Relaxed structures from a DFT study of one Pd atom on free-standing pristine graphene, at 2% biaxial tension

They can include metastable forms and reference structures, such as a clean host or a free molecule. Learned potentials proposed many of the starting structures, and made any amorphous part.

A slab (C72Pd), relaxed in r2SCAN+rVV10:
73
Lattice="15.0231 0 0 -7.5115 13.0104 0 0 0 14" pbc="T T F"
C 6.259 0.723 5.947
C 8.761 0.723 5.947
C 2.505 1.449 5.947
C 5.008 1.447 5.948
C 7.511 1.446 5.946
C 10.014 1.446 5.949
C 0 2.895 5.943
C 2.504 2.894 5.942
C 5.008 2.892 5.944
C 7.51 2.891 5.943
C 10.014 2.892 5.944
C 12.517 2.897 5.949
C -1.254 3.618 5.945
C 1.252 3.617 5.941
C 3.756 3.615 5.943
C 6.259 3.614 5.943
C 8.762 3.614 5.942
C 11.265 3.617 5.943
C -1.253 5.062 5.941
C 1.251 5.061 5.94
C 3.754 5.06 5.941
C 6.259 5.059 5.94
C 8.763 5.059 5.94
C 11.266 5.061 5.94
C -2.506 5.784 5.94
C -0.002 5.784 5.94
C 2.502 5.783 5.94
C 5.006 5.781 5.939
C 7.51 5.781 5.941
C 10.014 5.782 5.94
C -2.505 7.229 5.942
C -0.002 7.229 5.941
C 2.501 7.228 5.939
C 5.005 7.225 5.937
C 7.511 7.225 5.943
C 10.015 7.226 5.943
C 3.753 7.948 5.938
C 6.257 7.947 5.94
C 8.763 7.946 5.949
C -3.757 7.95 5.945
C -1.254 7.951 5.942
C 1.249 7.951 5.941
C -1.254 9.397 5.945
C 1.249 9.396 5.943
C 3.752 9.394 5.941
C -2.504 10.12 5.949
C -0.002 10.119 5.945
C 2.499 10.118 5.946
C -0.002 11.565 5.946
C -1.252 12.288 5.948
C 1.248 12.288 5.947
C 1.257 0.729 5.958
C 3.758 0.724 5.952
C 11.263 0.725 5.96
C 13.768 0.741 5.988
C 0 1.454 5.955
C 12.515 1.453 5.964
C -3.757 9.397 5.951
C 6.257 9.389 5.952
C 8.765 9.39 5.965
C -5.006 10.118 5.963
C 5 10.114 5.952
C 7.512 10.102 5.988
C -5.002 11.566 5.969
C -2.502 11.565 5.951
C 2.497 11.564 5.951
C 4.99 11.558 5.987
C 7.521 11.559 6.046
C -6.244 12.295 5.991
C -3.752 12.289 5.956
C 3.747 12.287 5.965
C 6.248 12.294 6.045
Pd 6.882 11.918 8.063

A slab (C72Pd), relaxed in r2SCAN+rVV10:
73
Lattice="15.0231 0 0 -7.5115 13.0104 0 0 0 14" pbc="T T F"
C 8.753 0.738 5.947
C 11.254 0.739 5.949
C 7.501 1.461 5.948
C 10.004 1.462 5.945
C 12.506 1.464 5.944
C -0.011 2.91 5.946
C 7.501 2.906 5.946
C 10.004 2.906 5.941
C 12.508 2.909 5.939
C -1.264 3.632 5.94
C 6.249 3.629 5.948
C 8.753 3.629 5.942
C 11.256 3.63 5.939
C -1.262 5.076 5.939
C 1.242 5.077 5.947
C 3.746 5.076 5.949
C 6.249 5.074 5.946
C 8.753 5.073 5.94
C 11.257 5.074 5.936
C -2.514 5.798 5.937
C -0.01 5.799 5.943
C 2.494 5.798 5.948
C 4.998 5.796 5.948
C 7.501 5.795 5.943
C 10.005 5.796 5.936
C -2.513 7.242 5.936
C -0.009 7.243 5.942
C 2.494 7.243 5.948
C 4.997 7.241 5.949
C 7.501 7.24 5.945
C 10.007 7.24 5.935
C -3.764 7.963 5.935
C -1.261 7.966 5.94
C 1.242 7.966 5.946
C 8.754 7.962 5.94
C -3.763 9.408 5.94
C -1.26 9.41 5.943
C 1.243 9.411 5.947
C -2.511 10.133 5.946
C -0.009 10.134 5.946
C -0.009 11.579 5.947
C 1.241 12.303 5.948
C 3.749 0.739 5.967
C 6.251 0.738 5.952
C 13.755 0.743 5.957
C 1.244 0.756 5.994
C -0.012 1.469 5.958
C 2.497 1.467 5.972
C 4.998 1.461 5.957
C 2.495 2.912 5.958
C 4.998 2.907 5.953
C 1.243 3.632 5.951
C 3.747 3.631 5.953
C 3.745 7.965 5.951
C 6.248 7.961 5.952
C 3.746 9.411 5.954
C 6.247 9.405 5.968
C 8.755 9.403 5.953
C -5.012 10.129 5.953
C 2.493 10.134 5.951
C 4.995 10.133 5.965
C 7.499 10.116 5.99
C -5.001 11.572 5.991
C -2.508 11.578 5.954
C 2.492 11.58 5.95
C 4.991 11.58 5.969
C 7.491 11.574 6.049
C -6.259 12.309 6.05
C -3.758 12.302 5.97
C -1.259 12.303 5.95
C 3.741 12.304 5.955
C 6.233 12.31 5.992
Pd 8.129 11.934 8.065

A slab (C72Pd), relaxed in r2SCAN+rVV10:
73
Lattice="15.0231 0 0 -7.5115 13.0104 0 0 0 14" pbc="T T F"
C 3.758 0.712 5.944
C 6.26 0.712 5.94
C 8.761 0.712 5.939
C 11.262 0.712 5.942
C 5.01 1.436 5.94
C 7.51 1.436 5.939
C 10.011 1.436 5.938
C 5.01 2.881 5.94
C 7.51 2.881 5.939
C 10.011 2.881 5.938
C 3.758 3.605 5.945
C 6.259 3.605 5.941
C 8.761 3.605 5.94
C 11.262 3.605 5.942
C 6.259 5.05 5.945
C 8.761 5.051 5.944
C 11.263 5.052 5.948
C 5.008 5.774 5.948
C 7.51 5.773 5.946
C 10.012 5.774 5.946
C 7.51 7.218 5.95
C 10.014 7.219 5.949
C -3.758 7.942 5.95
C -2.505 10.109 5.949
C -0.001 10.109 5.949
C 2.502 10.109 5.949
C -2.503 11.554 5.947
C -0.001 11.554 5.945
C 2.501 11.554 5.946
C -3.755 12.276 5.95
C -1.252 12.277 5.944
C 1.25 12.277 5.943
C 3.752 12.276 5.948
C 1.265 0.702 5.99
C 13.755 0.702 5.989
C -0.001 1.423 6.047
C 2.51 1.433 5.955
C 12.51 1.433 5.953
C -0.001 2.893 6.047
C 2.511 2.884 5.956
C 12.51 2.884 5.953
C -1.268 3.615 5.989
C 1.265 3.615 5.991
C -1.257 5.056 5.968
C 1.255 5.056 5.97
C 3.757 5.052 5.951
C -2.509 5.776 5.955
C -0.001 5.776 5.966
C 2.506 5.776 5.957
C -2.506 7.22 5.952
C -0.001 7.218 5.957
C 2.504 7.22 5.953
C 5.007 7.219 5.95
C -1.254 7.942 5.953
C 1.251 7.942 5.954
C 3.755 7.942 5.951
C 6.259 7.941 5.951
C 8.762 7.941 5.951
C -3.756 9.386 5.95
C -1.253 9.386 5.95
C 1.25 9.386 5.95
C 3.754 9.386 5.95
C 6.258 9.386 5.954
C 8.763 9.386 5.954
C -5.008 10.107 5.953
C 5.005 10.107 5.952
C 7.51 10.109 5.957
C -5.005 11.551 5.956
C 5.003 11.551 5.955
C 7.51 11.552 5.966
C -6.257 12.272 5.97
C 6.254 12.272 5.969
Pd -0.002 2.165 8.062
